Relaxed point defects in Cd2Sn2SbAs3 (C2)

Each is one defect in a periodic cell, named by the atoms that it adds and removes. Nearby atoms may have rearranged, and its site needn't be the most stable one. Unless it was free, the lattice is the bulk crystal's, which may come from another functional.

One As vacancy (As17Cd12Sb6Sn12, charge -3), relaxed in r2SCAN+rVV10:
47
Lattice="4.025 -9.3013 5.5747 4.025 9.3013 5.5747 -5.5963 0 11.1532" pbc="T T T"
As 1.342 -1.602 4.154
Cd -0.658 0.094 4.815
Sb 3.72 1.645 5.561
Cd 1.48 3.696 5.864
Cd 2.022 -3.071 6.298
As -0.027 -4.709 7.008
As 0.06 1.527 6.984
Sn 4.647 -0.074 7.668
Sn 4.678 6.091 7.736
Sn 4.789 -6.151 8.17
As 2.625 -7.82 8.262
As 2.647 4.517 8.279
As 2.801 -1.762 8.506
Sn 0.566 -6.397 8.972
Sn 0.654 -0.235 8.959
Sn 0.617 6.033 9.008
As -1.456 -1.639 9.725
As 5.382 1.446 9.713
As -1.458 4.568 9.73
Cd -3.473 -0.003 10.432
Cd 3.436 3.133 10.41
Cd 3.763 -3.543 10.52
Sb 1.223 -4.707 11.128
Sb 1.264 1.462 11.112
Sb 1.272 7.682 11.174
Cd -0.969 -3.113 11.895
Cd 5.941 -0.115 11.857
Cd -0.929 3.047 11.899
As 3.903 -1.723 12.557
As -2.987 1.496 12.568
Sn 1.947 -6.364 13.294
Sn 1.898 -0.178 13.299
Sn 1.897 6.001 13.337
As -0.15 -7.81 13.925
As -0.232 4.627 13.908
As -0.184 -1.636 13.969
Sn -2.237 -0.079 14.519
Sn -2.209 -6.311 14.607
Sn -2.623 5.776 14.587
As 2.489 1.474 15.283
Cd 0.434 3.074 15.947
Cd 0.576 -3.058 16.089
Sb -1.56 7.571 16.599
Sb -1.478 -4.811 16.847
Cd 3.114 0.012 17.432
As 1.09 4.53 18.147
As 1.135 -1.565 18.226

One As vacancy (As17Cd12Sb6Sn12, charge +1), relaxed in r2SCAN+rVV10:
47
Lattice="4.025 -9.3013 5.5747 4.025 9.3013 5.5747 -5.5963 0 11.1532" pbc="T T T"
As 1.325 -1.672 4.14
Cd -0.672 -0.01 4.699
Cd 1.906 -3.205 6.23
Cd 1.913 2.779 6.662
As -0.211 1.317 7.002
Sn 4.715 -0.108 7.704
Sn 4.724 6.079 7.676
Sn 4.901 -6.031 8.081
As 2.764 -7.701 8.317
As 2.676 -1.667 8.277
As 2.622 4.63 8.33
Sn 0.615 -6.378 8.95
Sn 0.56 -0.234 9.002
Sn 0.531 6.043 9.003
As 5.344 1.476 9.726
As -1.501 -1.691 9.774
As -1.512 4.569 9.752
Cd -3.427 0.055 10.372
Cd 3.384 3.15 10.396
Cd 3.179 -2.822 10.554
Sb 1.308 -4.754 11.122
Sb 1.23 1.49 11.096
Sb 1.227 7.687 11.144
Cd -0.888 -3.17 11.9
Cd 6.058 0.054 11.863
Cd -0.994 2.976 11.853
As 4.015 -1.533 12.649
As -3.04 1.459 12.609
As 3.906 4.565 12.592
Sn 1.901 -6.339 13.343
Sn 1.885 -0.091 13.302
Sn 1.853 6.057 13.324
As -0.262 4.564 13.849
As -0.186 -7.831 13.882
As -0.166 -1.602 13.899
Sn -2.26 -0.156 14.52
Sn -2.443 5.886 14.521
Sn -2.219 -6.356 14.614
As 2.56 1.499 15.295
Cd 0.611 3.2 15.919
Cd 0.508 -3.051 15.973
Sb -1.53 1.521 16.644
Sb -1.577 7.599 16.595
Sb -1.491 -4.778 16.806
Cd 3.097 -0.01 17.406
As 1.127 -1.663 18.166
As 1.142 4.527 18.177

One As vacancy (As17Cd12Sb6Sn12, charge -1), relaxed in r2SCAN+rVV10:
47
Lattice="4.025 -9.3013 5.5747 4.025 9.3013 5.5747 -5.5963 0 11.1532" pbc="T T T"
Sn 0.561 2.485 2.592
As 1.329 4.581 4.125
As 1.375 -1.64 4.172
Cd -0.458 0.298 4.53
Sb 3.925 7.893 5.713
Sb 4.049 -5.006 5.921
Cd 1.945 -3.182 6.329
Cd 1.866 3.164 6.294
As -0.121 1.498 6.951
Sn 4.7 6.104 7.737
Sn 4.689 -0.095 7.756
As 2.624 -1.598 8.364
As 2.625 4.611 8.361
Sn 0.565 -0.087 8.964
Sn 0.554 6.111 8.989
As -1.469 -1.594 9.704
As -1.481 4.571 9.699
As 5.375 1.488 9.771
Cd 3.286 -3.196 10.399
Cd 3.385 3.152 10.418
Cd -3.427 0.067 10.472
Sb 1.173 -5.015 10.807
Sb 1.354 7.896 11.012
Sb 1.241 1.477 11.198
Cd -0.853 -3.22 11.725
Cd -0.888 3.168 11.914
Cd 5.724 0.28 12.184
As 3.879 -1.648 12.545
As -2.819 1.479 12.646
As 3.921 4.568 12.592
Sn 1.862 -6.293 13.223
Sn 1.935 6.173 13.225
Sn 1.803 -0.242 13.359
As -0.171 -7.801 13.939
As -0.172 -1.868 13.941
As -0.173 4.752 13.941
Sn 4.695 2.474 14.135
Sn -2.142 -0.236 14.516
Sn -2.209 -6.297 14.654
Sn -2.275 6.185 14.655
As 2.478 1.473 15.231
Cd 0.546 3.158 15.959
Cd 0.498 -3.233 16.158
Sb -1.589 1.477 16.684
Cd 3.101 0.056 17.401
As 1.131 -1.595 18.168
As 1.138 4.563 18.176

One As vacancy (As17Cd12Sb6Sn12, charge -2, atomic moments summing to 0.5 μB), relaxed in r2SCAN+rVV10:
47
Lattice="4.025 -9.3013 5.5747 4.025 9.3013 5.5747 -5.5963 0 11.1532" pbc="T T T"
As 1.343 -1.623 4.162
Cd -0.67 0.053 4.811
Sb 3.762 1.607 5.559
Sb 4.125 -4.811 5.737
Cd 1.543 3.6 5.784
Cd 2 -3.09 6.304
As 0.024 1.529 6.953
Sn 4.662 -0.079 7.684
Sn 4.699 6.088 7.73
Sn 4.696 -6.238 8.196
As 2.629 4.517 8.2
As 2.567 -7.872 8.271
As 2.782 -1.742 8.48
Sn 0.657 -0.198 8.95
Sn 0.543 -6.395 8.959
Sn 0.61 6.019 8.987
As -1.442 -1.614 9.723
As 5.369 1.462 9.717
As -1.461 4.56 9.729
Cd 3.781 -3.496 10.433
Cd -3.412 0.071 10.438
Cd 3.409 3.144 10.375
Sb 1.289 -4.708 11.101
Sb 1.238 1.49 11.115
Sb 1.254 7.664 11.161
Cd 5.91 -0.12 11.839
Cd -0.924 -3.103 11.877
Cd -0.944 3.085 11.93
As 3.905 -1.751 12.529
As -2.985 1.527 12.617
As 3.95 4.595 12.573
Sn 1.934 -6.363 13.294
Sn 1.897 -0.182 13.266
Sn 1.859 6.022 13.351
As -0.159 -7.816 13.91
As -0.17 -1.648 13.972
As -0.272 4.633 13.969
Sn -2.233 -0.103 14.522
Sn -2.2 -6.312 14.631
Sn -2.574 5.893 14.723
As 2.487 1.446 15.272
Cd 0.46 3.064 15.973
Cd 0.583 -3.068 16.098
Sb -1.493 7.67 16.661
Cd 3.106 -0.009 17.426
As 1.131 4.531 18.155
As 1.134 -1.599 18.253

One Sb vacancy (As18Cd12Sb5Sn12, charge -3), relaxed in r2SCAN+rVV10:
47
Lattice="4.025 -9.3013 5.5747 4.025 9.3013 5.5747 -5.5963 0 11.1532" pbc="T T T"
As 1.419 -1.759 4.147
As 1.357 4.505 4.15
Cd -0.589 -0.063 4.815
Sb 3.946 7.754 5.51
Sb 4.045 1.392 5.668
Cd 2.092 -3.536 6.106
Cd 1.931 3.118 6.357
As -0.082 1.435 6.982
Sn 4.514 -5.926 7.419
Sn 4.714 6.078 7.622
Sn 4.722 -0.254 7.886
As 2.598 -1.851 8.19
As 2.763 -7.781 8.355
As 2.656 4.625 8.426
Sn 0.584 -0.281 8.89
Sn 0.628 -6.434 9.044
Sn 0.548 6.096 9.005
As 5.665 1.674 9.551
As -1.526 -1.62 9.694
As -1.501 4.566 9.71
Cd 3.438 -3.109 10.401
Cd -3.49 0.11 10.401
Cd 3.513 2.946 10.359
Sb 1.255 1.401 11.053
Sb 1.242 -4.721 11.185
Sb 1.176 7.751 11.22
Cd 5.835 0.247 11.783
Cd -0.926 3.039 11.849
Cd -0.962 -3.056 11.872
As -2.856 -4.728 12.636
As 3.958 -1.586 12.56
As -3.04 1.593 12.576
As 3.961 4.421 12.576
Sn 1.854 -6.419 13.346
Sn 1.872 -0.166 13.322
Sn 1.92 6.004 13.3
As -0.212 -1.61 13.986
As -0.14 4.503 13.958
As -0.384 -7.561 14.088
Sn -2.277 -0.058 14.528
Sn -2.249 6.02 14.525
Sn -1.965 -5.478 15.112
As 2.585 1.398 15.352
Cd 0.139 -3.551 15.9
Cd 0.599 3.051 16.088
Cd 2.936 0.007 17.675
As 0.996 -1.865 17.996

One Cd vacancy (As18Cd11Sb6Sn12, charge -2), relaxed in r2SCAN+rVV10:
47
Lattice="4.025 -9.3013 5.5747 4.025 9.3013 5.5747 -5.5963 0 11.1532" pbc="T T T"
As 1.03 -1.456 4.109
As 1.323 4.524 4.139
Sb 3.945 -4.716 5.621
Sb 3.985 1.486 5.558
Sb 4.002 7.679 5.6
Cd 1.781 -2.963 6.172
Cd 1.689 2.948 6.322
As -0.295 1.217 6.819
Sn 4.735 -0.141 7.721
Sn 4.59 -6.425 7.767
Sn 4.654 6.041 7.785
As 2.641 -1.621 8.337
As 2.548 4.537 8.308
As 2.666 -7.967 8.671
Sn 0.603 -6.37 8.941
Sn 0.562 -0.098 8.946
Sn 0.614 6.143 9.103
As -1.436 -1.64 9.736
As -1.445 4.592 9.717
As 5.377 1.446 9.753
Cd 3.378 -3.112 10.418
Cd -3.441 -0.004 10.424
Cd 3.39 3.136 10.398
Sb 1.727 7.93 11.025
Sb 1.203 -4.728 11.147
Sb 1.232 1.49 11.159
Cd -0.941 -3.106 11.906
Cd -0.936 3.119 11.887
Cd 5.934 0.088 12.032
As 3.946 -1.647 12.593
As -2.916 1.474 12.595
As 3.923 4.599 12.575
Sn 1.892 6.17 13.235
Sn 1.964 -6.361 13.303
Sn 1.89 -0.17 13.319
As -0.151 -7.807 13.931
As -0.129 4.625 13.922
As -0.195 -1.639 13.978
Sn -2.227 -6.345 14.571
Sn -2.331 -0.214 14.573
Sn -2.237 6.044 14.576
As 2.576 1.443 15.303
Cd 0.554 -3.147 16.043
Cd 0.581 3.077 15.971
Cd 3.351 -0.085 17.398
As 1.228 -1.624 18.143
As 1.094 4.547 18.157

One Sn vacancy (As18Cd12Sb6Sn11, charge -4), loosely relaxed in r2SCAN+rVV10:
47
Lattice="4.025 -9.3013 5.5747 4.025 9.3013 5.5747 -5.5963 0 11.1532" pbc="T T T"
As 1.388 -1.67 4.191
Cd -0.648 0.108 4.588
Sb 3.907 1.447 5.537
Sb 4.203 -5.182 6.058
Cd 1.768 3.269 6.082
Cd 2.16 -3.244 6.253
As -0.117 1.482 6.925
As -0.035 -4.724 7.034
Sn 4.698 -0.106 7.735
Sn 4.69 6.076 7.752
As 2.89 -7.466 8.238
As 2.618 4.531 8.318
As 2.657 -1.645 8.379
Sn 0.585 -0.125 8.929
Sn 0.62 -6.474 8.964
Sn 0.555 6.028 9.001
As 5.303 -4.885 9.309
As -1.482 -1.586 9.7
As 5.417 1.47 9.738
As -1.509 4.558 9.748
Cd 3.556 -3.233 10.393
Cd 3.405 3.088 10.444
Cd -3.339 0.194 10.564
Sb 1.215 -4.713 11.106
Sb 1.297 7.712 11.122
Sb 1.181 1.485 11.167
Cd -0.933 -3.08 11.874
Cd -1.127 2.963 11.934
Cd 5.973 0.108 12.067
As 3.97 -1.658 12.56
As -3.281 1.671 12.75
Sn 1.867 -6.337 13.298
Sn 1.884 -0.211 13.315
Sn 1.899 6.041 13.304
As -0.204 -7.813 13.945
As -0.227 4.617 13.901
As -0.16 -1.701 14.012
Sn -2.254 -0.113 14.386
Sn -2.174 -6.2 14.708
Sn -2.334 6.066 14.654
As 2.487 1.468 15.286
Cd 0.459 3.102 15.978
Cd 0.331 -3.259 16.141
Sb -1.511 7.756 16.743
Cd 3.109 -0.003 17.437
As 1.132 -1.631 18.171
As 1.115 4.551 18.153

One Sn vacancy (As18Cd12Sb6Sn11, charge -3, atomic moments summing to 0.5 μB), loosely relaxed in r2SCAN+rVV10:
47
Lattice="4.025 -9.3013 5.5747 4.025 9.3013 5.5747 -5.5963 0 11.1532" pbc="T T T"
As 1.397 -1.668 4.193
Cd -0.57 0.159 4.576
Sb 3.941 1.471 5.52
Cd 1.776 3.263 6.083
Sb 4.162 -5.232 6.19
Cd 2.138 -3.244 6.273
As -0.117 1.493 6.926
Sn 4.693 -0.107 7.712
Sn 4.676 6.07 7.764
As 2.872 -7.447 8.13
As 2.586 4.537 8.319
As 2.66 -1.642 8.374
Sn 0.618 -6.395 8.91
Sn 0.587 -0.132 8.924
Sn 0.526 6.037 9.015
As 5.294 -4.886 9.316
As -1.473 -1.592 9.703
As 5.379 1.452 9.731
As -1.529 4.513 9.756
Cd 3.562 -3.219 10.396
Cd 3.379 3.081 10.424
Cd -3.324 0.177 10.571
Sb 1.215 -4.7 11.097
Sb 1.298 7.778 11.082
Sb 1.178 1.468 11.174
Cd -0.946 -3.088 11.882
Cd 5.959 0.074 12.001
Cd -1.117 2.942 11.951
As 3.963 -1.661 12.569
As 3.952 4.609 12.556
As -3.259 1.635 12.765
Sn 1.841 -6.351 13.28
Sn 1.885 -0.214 13.324
Sn 1.885 6.093 13.278
As -0.214 4.622 13.887
As -0.22 -7.824 13.968
As -0.152 -1.737 14.034
Sn -2.227 -0.129 14.403
Sn -2.326 6.046 14.66
Sn -2.199 -6.235 14.764
As 2.526 1.485 15.266
Cd 0.507 3.134 15.98
Cd 0.393 -3.266 16.176
Sb -1.499 7.739 16.739
Cd 3.098 0.025 17.432
As 1.134 -1.646 18.181
As 1.118 4.544 18.21

One interstitial As atom (As19Cd12Sb6Sn12, charge +1), relaxed in r2SCAN+rVV10:
49
Lattice="4.025 -9.3013 5.5747 4.025 9.3013 5.5747 -5.5963 0 11.1532" pbc="T T T"
As 1.25 -1.562 4.153
As 1.239 4.232 4.319
Cd -0.724 0.104 4.901
Sb 3.964 7.623 5.534
Sb 3.997 -4.674 5.676
Cd 1.887 -2.95 6.29
Cd 1.975 2.943 6.528
As 0.011 -4.7 6.9
As -0.076 1.408 7.086
Sn 4.706 -6.45 7.729
Sn 4.799 -0.264 7.709
Sn 4.692 6.099 7.747
As 2.611 -7.883 8.319
As 2.687 -1.64 8.404
As 2.68 4.604 8.448
Sn 0.693 -6.238 8.89
Sn 0.58 -0.218 9.035
Sn 0.611 6.095 8.983
As -1.461 -1.73 9.687
As 5.438 1.399 9.66
As -1.299 4.552 9.797
Cd -3.503 -0.131 10.2
Cd 3.437 -3.212 10.378
Cd 3.463 3.019 10.418
Sb 1.221 -4.68 11.147
Sb 1.254 1.464 11.142
Sb 1.095 7.674 11.252
Cd 5.863 -0.034 11.847
Cd -0.94 -3.074 11.898
Cd -0.955 2.966 11.94
As 3.934 -1.702 12.535
As -2.957 1.331 12.465
As -2.887 -4.701 12.646
Sn 2.07 -6.2 13.335
Sn 1.906 -0.211 13.26
Sn 1.924 5.922 13.3
As -0.205 -1.594 13.941
As -0.029 -7.516 14.028
As -0.185 4.473 13.951
Sn -2.277 -0.101 14.569
Sn -2.234 -6.259 14.655
Sn -2.348 5.71 14.759
As 2.552 1.706 14.958
Cd 0.572 -3.322 15.723
Cd 0.596 3.163 16.066
Sb -1.467 1.441 16.759
Cd 3.153 0.966 17.273
As 0.918 -2.231 18.197
As 3.102 -1.251 18.577

One interstitial As atom (As19Cd12Sb6Sn12, charge +3), loosely relaxed in r2SCAN+rVV10:
49
Lattice="4.025 -9.3013 5.5747 4.025 9.3013 5.5747 -5.5963 0 11.1532" pbc="T T T"
As 1.36 -1.656 4.125
Cd -0.57 -0.048 4.912
Cd 1.945 -3.086 6.282
Cd 1.874 3.119 6.345
As -0.131 1.514 6.985
Sn 4.593 -0.153 7.659
Sn 4.748 6.032 7.733
Sn 4.607 -6.35 7.791
As 2.477 -1.553 8.346
As 2.627 4.648 8.322
As 2.676 -7.966 8.407
Sn 0.649 -6.454 9.02
Sn 0.411 -0.043 8.998
Sn 0.565 6.108 8.954
As -1.392 -2.011 9.534
As 5.337 1.378 9.632
As -1.444 4.606 9.703
As 5.082 -4.773 9.82
Cd 3.325 2.961 10.197
Cd 3.23 -2.961 10.412
Cd -3.639 0.643 10.687
Sb 1.162 -4.683 11.118
Sb 1.135 1.567 11.183
Sb 1.262 7.661 11.174
Cd 5.868 0.098 11.837
Cd -1.005 -3.153 11.968
Cd -0.847 3.394 11.984
As 4.254 4.223 12.376
As 3.964 -1.603 12.541
As -2.765 1.7 12.832
Sn 2.285 5.735 12.937
Sn 1.898 -6.28 13.29
Sn 1.915 -0.116 13.265
As -0.164 -7.836 13.851
As -0.155 -1.596 13.888
As -0.091 4.957 14.159
As 0.202 7.514 14.435
Sn -2.262 -6.398 14.595
Sn -2.198 -0.159 14.616
Sn -2.61 5.993 14.552
As 2.56 1.451 15.274
Cd 0.555 -3.132 15.887
Cd 0.626 3.114 15.986
Sb -1.51 7.658 16.644
Sb -1.539 -4.759 16.728
Sb -1.575 1.557 16.694
Cd 2.984 -0.073 17.413
As 0.989 -1.701 18.095
As 1.121 4.484 18.186

One interstitial As atom (As19Cd12Sb6Sn12, charge -1), loosely relaxed in r2SCAN+rVV10:
49
Lattice="4.025 -9.3013 5.5747 4.025 9.3013 5.5747 -5.5963 0 11.1532" pbc="T T T"
As 1.381 -1.704 4.228
Cd -0.617 -0.068 4.839
Cd 2.284 -2.976 6.383
Cd 1.709 3.161 6.352
As 0.417 -4.756 6.933
As -0.162 1.436 6.998
Sn 4.618 0.127 7.673
Sn 4.693 6.139 7.713
Sn 4.586 -6.376 7.758
As 2.612 4.686 8.324
As 2.59 -7.913 8.37
As 2.586 -1.311 8.381
Sn 0.593 -6.39 8.992
Sn 0.549 6.153 8.995
Sn 0.598 0.2 9.221
As -1.408 4.509 9.624
As -1.279 -1.585 9.697
As 5.3 1.606 9.741
As 5.068 -4.752 9.768
Cd -3.43 -0.143 10.069
Cd 3.219 -2.928 10.342
Cd 3.35 3.291 10.444
Sb 1.127 -4.619 11.056
Sb 1.284 7.648 11.271
Sb 1.043 2.03 11.476
Cd 5.863 0.018 11.812
Cd -0.968 -2.986 11.928
Cd -1.7 2.908 11.926
As 3.861 -1.566 12.544
As -2.89 -4.669 12.626
As -3.343 1.055 12.567
As -0.97 5.258 12.769
Sn 1.898 -6.243 13.147
Sn 1.901 0.043 13.292
Sn 2.441 6.02 13.281
As 0.865 4.04 13.718
As -0.188 -7.676 13.883
As -0.125 -1.501 13.937
Sn -2.25 -0.138 14.635
Sn -2.562 6.038 14.602
Sn -2.239 -6.227 14.652
As 2.711 1.324 15.43
Cd 0.84 -2.948 15.919
Cd 0.783 3.032 16.131
Sb -1.635 1.731 16.63
Sb -1.596 7.701 16.628
Sb -1.262 -4.645 16.736
Cd 3.087 -0.14 17.656
As 0.911 -1.529 18.225

One interstitial As atom (As19Cd12Sb6Sn12, charge -3), loosely relaxed in r2SCAN+rVV10:
49
Lattice="4.025 -9.3013 5.5747 4.025 9.3013 5.5747 -5.5963 0 11.1532" pbc="T T T"
As 1.785 4.873 3.917
As 1.265 -1.56 4.227
Cd -0.682 0.078 5.098
Sb 4.024 -4.812 5.584
Sb 3.234 7.18 5.633
Sb 3.894 1.577 5.709
Cd 1.705 3.464 6.099
Cd 1.991 -3.066 6.314
As 0.014 1.684 7.085
Sn 4.771 -0.244 7.675
Sn 4.561 6.082 7.872
Sn 4.64 -6.194 7.964
As 2.77 -1.683 8.423
As 2.523 4.536 8.419
As 2.631 -7.816 8.516
Sn 0.327 -0.596 8.675
Sn 0.583 -6.25 8.92
As -2.951 -0.954 9.004
Sn 0.596 6.196 9.087
As 5.349 1.418 9.626
As -1.328 -2.695 9.668
Cd 3.133 2.741 10.256
Cd 3.674 -3.203 10.425
Sb 0.957 1.133 10.917
Sb 1.217 -4.499 11.059
Cd -4.296 -0.181 11.146
Sb 1.214 7.682 11.429
Cd -1.079 2.934 11.557
Cd 5.867 0.253 11.928
As 4.169 4.271 12.214
Cd -0.976 -3.187 12.284
As 3.937 -1.57 12.593
As -3.08 1.505 12.659
Sn 2.007 5.426 13.038
Sn 1.884 -6.259 13.148
Sn 1.823 -0.14 13.253
As -0.305 4.378 13.678
As -0.135 -7.762 13.99
As -0.233 -1.529 14.13
Sn -1.142 6.806 14.256
Sn -2.28 -6.334 14.486
Sn -2.319 -0.025 14.661
As 2.471 1.66 15.109
As 2.528 -4.656 15.152
Cd 0.406 3.201 15.941
Cd 0.584 -3.165 16.103
Cd 3.133 0.402 17.287
As 1.338 -1.436 17.951
As 0.957 4.61 18.172

One interstitial As atom (As19Cd12Sb6Sn12, charge +2, atomic moments summing to 0.6 μB), loosely relaxed in r2SCAN+rVV10:
49
Lattice="4.025 -9.3013 5.5747 4.025 9.3013 5.5747 -5.5963 0 11.1532" pbc="T T T"
As 1.365 -1.659 4.146
Cd -0.6 -0.06 4.899
Cd 1.964 -3.095 6.299
Cd 1.845 3.122 6.297
As -0.158 1.526 6.968
Sn 4.604 -0.139 7.662
Sn 4.594 -6.338 7.764
Sn 4.745 6.03 7.756
As 2.474 -1.525 8.339
As 2.622 4.629 8.297
As 2.676 -7.967 8.385
Sn 0.584 6.113 8.946
Sn 0.631 -6.475 8.996
Sn 0.399 -0.032 8.978
As -1.408 -1.963 9.613
As 5.345 1.423 9.62
As -1.435 4.617 9.682
As 5.044 -4.759 9.793
Cd 3.318 2.984 10.221
Cd 3.207 -2.941 10.401
Cd -3.592 0.594 10.648
Sb 1.152 -4.686 11.077
Sb 1.128 1.562 11.165
Sb 1.283 7.619 11.188
Cd 5.871 0.106 11.802
Cd -0.993 -3.166 12.006
Cd -0.87 3.367 11.956
As 4.242 4.248 12.389
As 3.968 -1.596 12.527
As -2.795 1.69 12.801
Sn 2.24 5.716 13.038
Sn 1.879 -6.242 13.262
Sn 1.921 -0.105 13.261
As -0.171 -7.769 13.862
As -0.147 -1.581 13.898
As -0.108 4.825 14.07
Sn -2.258 -6.34 14.571
Sn -2.209 -0.149 14.602
Sn -2.554 5.942 14.575
As 0.219 7.518 14.585
As 2.588 1.394 15.316
Cd 0.606 -3.083 15.909
Cd 0.633 3.075 15.932
Sb -1.508 -4.722 16.708
Sb -1.581 1.557 16.692
Sb -1.506 7.651 16.68
Cd 3.048 -0.128 17.499
As 0.997 -1.703 18.147
As 1.093 4.489 18.142

One interstitial Sb atom (As18Cd12Sb7Sn12, charge +1), relaxed in r2SCAN+rVV10:
49
Lattice="4.025 -9.3013 5.5747 4.025 9.3013 5.5747 -5.5963 0 11.1532" pbc="T T T"
As 1.288 -1.853 4.169
As 1.325 4.498 4.16
Cd -0.754 -0.285 4.748
Sb 4.017 1.462 5.566
Cd 1.812 2.985 6.297
Cd 2.065 -3.053 6.373
As -0.13 1.247 6.802
As 0.021 -4.674 7.033
Sn 4.711 6.006 7.639
Sn 4.564 -6.441 7.838
Sn 4.541 0.119 7.955
As 2.655 4.559 8.242
As 2.527 -7.937 8.399
As 2.607 -1.537 8.448
Sn 0.534 5.956 8.845
Sn 0.515 -6.391 8.969
Sn 0.482 -0.107 8.965
As -0.809 3.757 9.452
As -1.475 -1.656 9.733
As 5.298 1.66 9.93
Cd 3.442 -3.11 10.385
Cd -3.46 -0.046 10.359
Cd 3.324 3.338 10.447
Sb 1.105 1.694 11.049
Sb 1.255 -4.717 11.058
Sb 1.038 7.543 11.097
Cd -0.918 -3.2 11.83
Cd 5.877 -0.068 11.871
As 3.863 -1.657 12.545
Cd -1 2.72 12.569
As -3.134 1.261 12.678
Sn 1.859 -6.538 13.042
Sn 1.88 -0.046 13.12
Sn 1.942 6.055 13.291
As -0.261 -1.476 13.721
As -0.193 -7.89 13.884
As -0.048 4.597 14.134
Sn -2.256 5.987 14.525
Sn -2.201 -6.376 14.599
Sn -2.385 -0.242 14.638
As 2.513 1.416 15.222
Cd 0.453 -2.022 16.071
Cd 0.646 3.042 16.12
Sb -1.333 -4.78 16.747
Sb 1.561 -4.434 16.738
Sb -1.598 7.665 16.671
Cd 3.031 -0.002 17.399
As 1.179 4.517 18.209
As 0.993 -1.334 18.487

One interstitial Sb atom (As18Cd12Sb7Sn12, charge -1), loosely relaxed in r2SCAN+rVV10:
49
Lattice="4.025 -9.3013 5.5747 4.025 9.3013 5.5747 -5.5963 0 11.1532" pbc="T T T"
As 1.322 -1.805 4.208
Cd -0.637 -0.107 4.793
Cd 1.753 3.241 6.251
Cd 2.151 -3.076 6.389
As -0.15 1.522 6.872
As 0.224 -4.78 6.993
Sn 4.61 0.248 7.596
Sn 4.691 6.082 7.627
Sn 4.605 -6.452 7.707
As 2.576 -7.951 8.323
As 2.634 -1.309 8.284
As 2.594 4.667 8.3
Sn 0.57 -6.456 8.983
Sn 0.668 0.224 8.997
Sn 0.503 6.061 9.026
As 4.919 -4.768 9.692
As -1.134 -1.448 9.744
As -1.393 4.365 9.738
As 5.328 1.553 9.765
Cd -3.4 -0.161 10.024
Cd 3.053 -2.976 10.28
Cd 3.428 3.294 10.378
Sb 0.984 -4.652 11.059
Sb 1.212 1.773 11.253
Sb 1.264 7.636 11.263
Cd 5.856 -0.097 11.815
Cd -1.168 -3.075 11.939
Cd -1.393 2.454 12.076
As 3.883 -1.749 12.488
As -3.383 0.905 12.576
Sb -0.878 5.026 12.806
Sn 1.9 -0.179 13.147
Sn 1.868 -6.235 13.164
Sn 2.396 6.13 13.4
As -0.207 -7.698 13.86
As -0.182 -1.607 13.908
Sn -2.79 6.088 14.477
Sn -2.255 -6.241 14.653
Sn -2.297 -0.234 14.675
As 0.557 5.287 14.97
As 2.747 1.124 15.265
Cd 0.884 2.846 15.71
Cd 0.818 -3.057 15.883
Sb -1.619 1.793 16.494
Sb -1.614 7.659 16.523
Sb -1.327 -4.669 16.749
Cd 3.048 -0.168 17.649
As 0.811 -1.474 18.106
As 1.015 4.41 18.113

One interstitial Sb atom (As18Cd12Sb7Sn12, charge -3), loosely relaxed in r2SCAN+rVV10:
49
Lattice="4.025 -9.3013 5.5747 4.025 9.3013 5.5747 -5.5963 0 11.1532" pbc="T T T"
As 1.32 -1.738 4.167
Cd -0.655 -0.073 4.758
Sb 3.905 1.693 5.424
Cd 2.373 -2.979 6.28
Cd 1.49 2.95 6.342
As 0.458 -4.712 6.855
As -0.337 1.269 7.078
Sn 4.589 6.233 7.547
Sn 4.668 0.113 7.614
Sn 4.614 -6.352 7.766
As 2.548 4.657 8.175
As 2.589 -7.904 8.288
As 2.588 -1.313 8.31
Sn 0.593 -6.378 8.903
Sn 0.507 6.089 8.966
Sn 0.555 0.075 9.263
As -1.396 -1.656 9.709
As 5.244 1.646 9.708
As 5.041 -4.828 9.82
Cd -3.595 -0.194 10.026
Cd 3.254 -2.935 10.245
Cd 3.362 3.404 10.341
Sb 1.153 -4.645 10.998
Sb 1.236 7.668 11.201
Sb 1.101 2.032 11.419
Cd 5.798 0.019 11.759
Cd -1.628 2.839 11.814
Cd -1.005 -3.121 11.901
As 3.821 -1.607 12.514
As -3.359 1.054 12.498
Sb -1.194 5.366 12.928
Sn 1.854 -6.222 13.168
Sn 1.879 0.017 13.247
Sn 2.454 6.041 13.194
As 0.96 3.996 13.594
As -0.248 -7.68 13.802
As -0.162 -1.532 13.87
Sn -2.304 -0.177 14.571
Sn -2.259 -6.22 14.666
As 2.464 -4.699 15.237
As 2.721 1.314 15.363
Sn -1.938 4.889 15.549
Cd 0.825 -2.602 16.082
Cd 0.77 3.035 16.071
Sb -1.826 7.623 16.351
Sb -1.141 -4.641 16.702
Cd 2.947 -0.156 17.583
As 1.044 4.601 18.205
As 0.988 -1.595 18.542

One interstitial Sb atom (As18Cd12Sb7Sn12, charge +2, atomic moments summing to 0.6 μB), relaxed in r2SCAN+rVV10:
49
Lattice="4.025 -9.3013 5.5747 4.025 9.3013 5.5747 -5.5963 0 11.1532" pbc="T T T"
Sn 1.172 2.482 1.897
As 1.459 4.277 3.933
As 1.324 -1.579 4.04
Cd -0.616 0.079 4.809
Sb 3.874 1.498 5.53
Sb 3.953 7.752 5.574
Cd 1.822 -3.038 6.153
Cd 1.759 3.137 6.364
As -0.121 1.447 7.023
Sn 4.682 -0.049 7.702
Sn 4.694 6.08 7.673
As 2.641 -1.597 8.311
As 2.64 4.608 8.342
As 2.709 -7.593 8.403
Sb 2.928 -4.802 8.579
Sn 0.568 -0.114 9.01
Sn 0.6 6.075 9.037
As -1.448 -1.646 9.645
As 5.366 1.534 9.678
As -1.421 4.569 9.738
Cd -3.474 -0.095 10.27
Cd 3.461 3.202 10.405
Cd 3.162 -2.621 10.721
Sb 1.206 -4.802 11.108
Sb 1.252 7.776 11.126
Sb 1.4 1.463 11.15
Cd -0.941 -3.053 11.784
Cd 5.953 0.227 11.894
Cd -0.681 3.169 11.851
As -2.351 1.146 12.343
As 3.915 4.528 12.65
As 4.028 -1.415 12.799
Sn 1.897 6.094 13.248
Sn 1.924 -6.34 13.353
Sn 1.785 -0.172 13.375
As -0.17 -7.771 13.919
As -0.223 4.696 13.922
As -0.119 -1.831 13.953
Sn -2.225 -6.297 14.535
Sn -2.097 -0.263 14.543
Sn -2.32 6.162 14.529
Sn 4.235 2.7 14.616
As 2.143 1.403 15.424
Cd 0.335 3.25 16.024
Cd 0.656 -3.125 16.089
Sb -1.437 -4.838 16.8
Cd 3.106 0.035 17.474
As 1.1 -1.55 18.141
As 1.15 4.606 18.128
